Relaxed crystal structures

SbOF (Pnma), relaxed in r2SCAN+rVV10:
{"group": "Pnma", "cell": {"a": 10.51, "b": 4.132, "c": 4.554}, "sites": [["Sb", "4c", 0.1242, 0.25, 0.0154], ["O", "4c", 0.9357, 0.25, 0.968], ["F", "4c", 0.111, 0.25, 0.451]]}

MoO2F2 (R3), relaxed in r2SCAN+rVV10:
{"group": "R3", "cell": {"a": 14.633, "c": 3.801}, "sites": [["Mo", "9b", 0.1896, 0.0784, 0.07], ["O", "9b", 0.2995, 0.1947, 0.0429], ["O", "9b", 0.1658, 0.0593, 0.5242], ["F", "9b", 0.2356, -0.0162, -0.0007], ["F", "9b", 0.0838, 0.1189, 0.0071]]}

B3O4F (Cmc21), relaxed in r2SCAN:
{"group": "Cmc2_1", "cell": {"a": 5.609, "b": 8.121, "c": 8.822}, "sites": [["B", "4a", 0, 0.0309, 0], ["B", "4a", 0, 0.1266, 0.2555], ["B", "4a", 0, 0.3149, 0.0522], ["O", "4a", 0, -0.0006, 0.1534], ["O", "4a", 0, 0.1031, 0.4079], ["O", "4a", 0, 0.1905, 0.9481], ["O", "4a", 0, 0.2867, 0.2042], ["F", "4a", 0, 0.4698, 0.0034]]}

Ta2O3F4 (P21/m), relaxed in r2SCAN+rVV10:
{"group": "P2_1/m", "cell": {"a": 8.797, "b": 3.838, "c": 6.965, "beta": 102.78}, "sites": [["Ta", "2e", 0.2583, 0.25, -0.0436], ["Ta", "2e", -0.1731, 0.25, -0.306], ["O", "2e", 0.0425, 0.25, -0.1647], ["O", "2e", 0.1872, 0.25, 0.2422], ["O", "2e", -0.243, 0.25, -0.0266], ["F", "2e", 0.4627, 0.25, 0.1179], ["F", "2e", -0.3835, 0.25, -0.4308], ["F", "2e", 0.3214, 0.25, -0.278], ["F", "2e", -0.1141, 0.25, -0.5471]]}

BOF (P21), relaxed in r2SCAN+rVV10:
{"group": "P2_1", "cell": {"a": 5.598, "b": 4.335, "c": 3.445, "beta": 127.28}, "sites": [["B", "2a", 0.1134, 0.191, 0.0145], ["O", "2a", 0.0839, 0.5036, -0.0082], ["F", "2a", 0.3422, 0.0795, 0.038]]}
